Relaxed structures from a DFT study of the etch step SF4(g) → 2 F (each on 1 Al) + SF2 (on 1 N) (SF4 breaking its S-F bond) on bare AlN(10-10)

They can include metastable forms, forms that only their symmetry keeps from distorting, and reference structures, such as a clean host or a free molecule. Many lattices were held, and may come from another functional. Learned potentials proposed many of the starting structures, and made any amorphous part.

A slab (48 Al, 4 F, 48 N and 1 S atoms), relaxed in r2SCAN+rVV10 with the first 48 atoms held:
101
Lattice="10.556 0 0 -4.6852 8.7729 0 0 0 27.5" pbc="T T F"
N 8.3 0.931 6.001
N 0.482 2.393 6
N 3.22 3.856 6
N 5.958 5.318 6
N -1.861 6.78 6
N 0.877 8.242 6
Al 1.306 0.851 6.201
Al 4.044 2.313 6.201
Al 6.782 3.775 6.202
Al -1.037 5.237 6.201
Al 1.701 6.699 6.201
Al 4.439 8.161 6.201
Al 6.656 0.716 6.763
N 3.024 0.928 6.84
Al -1.162 2.178 6.763
N 5.762 2.39 6.84
Al 1.576 3.64 6.763
N -2.057 3.853 6.84
Al 4.313 5.102 6.763
N 0.681 5.315 6.84
Al -3.505 6.564 6.763
N 3.419 6.777 6.84
Al -0.767 8.026 6.763
N -4.399 8.239 6.84
N 6.92 0.221 8.64
N -0.898 1.683 8.64
N 1.84 3.146 8.64
N 4.577 4.608 8.64
N -3.241 6.07 8.64
N -0.503 7.532 8.64
Al -0.009 0.019 8.68
Al 2.728 1.482 8.68
Al 5.466 2.944 8.681
Al -2.352 4.406 8.681
Al 0.386 5.868 8.68
Al 3.124 7.33 8.68
Al 5.277 0.003 9.512
N 1.644 0.218 9.535
Al 8.015 1.465 9.512
N 4.381 1.68 9.535
Al 0.197 2.927 9.512
N 7.119 3.143 9.536
Al 2.934 4.389 9.512
N -0.699 4.605 9.535
Al 5.673 5.851 9.512
N 2.039 6.067 9.535
Al -2.146 7.314 9.512
N 4.777 7.529 9.535
Al 1.363 0.742 11.324
N 8.289 0.968 11.329
Al 4.119 2.219 11.326
N 0.47 2.416 11.322
N 3.191 3.882 11.338
Al -0.982 5.127 11.334
N 5.949 5.322 11.316
Al 1.762 6.579 11.341
N -1.865 6.795 11.305
Al 4.476 8.049 11.32
N 0.865 8.252 11.334
Al 6.859 3.658 11.357
N 3.03 0.952 12.149
N 6.138 8.237 12.135
Al 6.638 0.749 12.192
Al -1.158 2.221 12.226
N 5.756 2.42 12.222
Al 1.533 3.652 12.234
Al 4.299 5.136 12.189
N 0.643 5.337 12.239
Al -3.513 6.589 12.165
N 3.399 6.801 12.215
Al -0.803 8.053 12.189
N -2.042 3.903 12.273
Al 5.797 8.659 13.932
N 6.938 0.2 14.039
Al 2.863 1.46 13.954
N 9.669 1.611 13.991
N 1.866 3.094 14.032
N 4.59 4.58 14.034
Al 0.418 5.946 14.009
N -3.235 6.114 13.973
N -0.581 7.556 14.045
Al 5.508 2.918 14.104
Al 8.169 4.436 14.097
Al 3.139 7.291 14.096
Al 5.218 0.105 14.678
N 1.542 0.399 14.705
Al 7.987 1.592 14.675
Al 2.858 4.484 14.656
Al 5.639 5.949 14.683
N 4.421 1.662 14.848
N 2.023 6.039 14.838
N 4.78 7.476 14.839
N 7.16 3.148 14.864
Al -2.324 7.509 14.924
Al 0.628 2.051 14.992
N -0.743 4.828 15.062
S -0.222 4.853 16.491
F -2.553 6.973 16.492
F 0.229 2.39 16.582
F -0.182 6.405 16.99
F -1.467 4.462 17.38
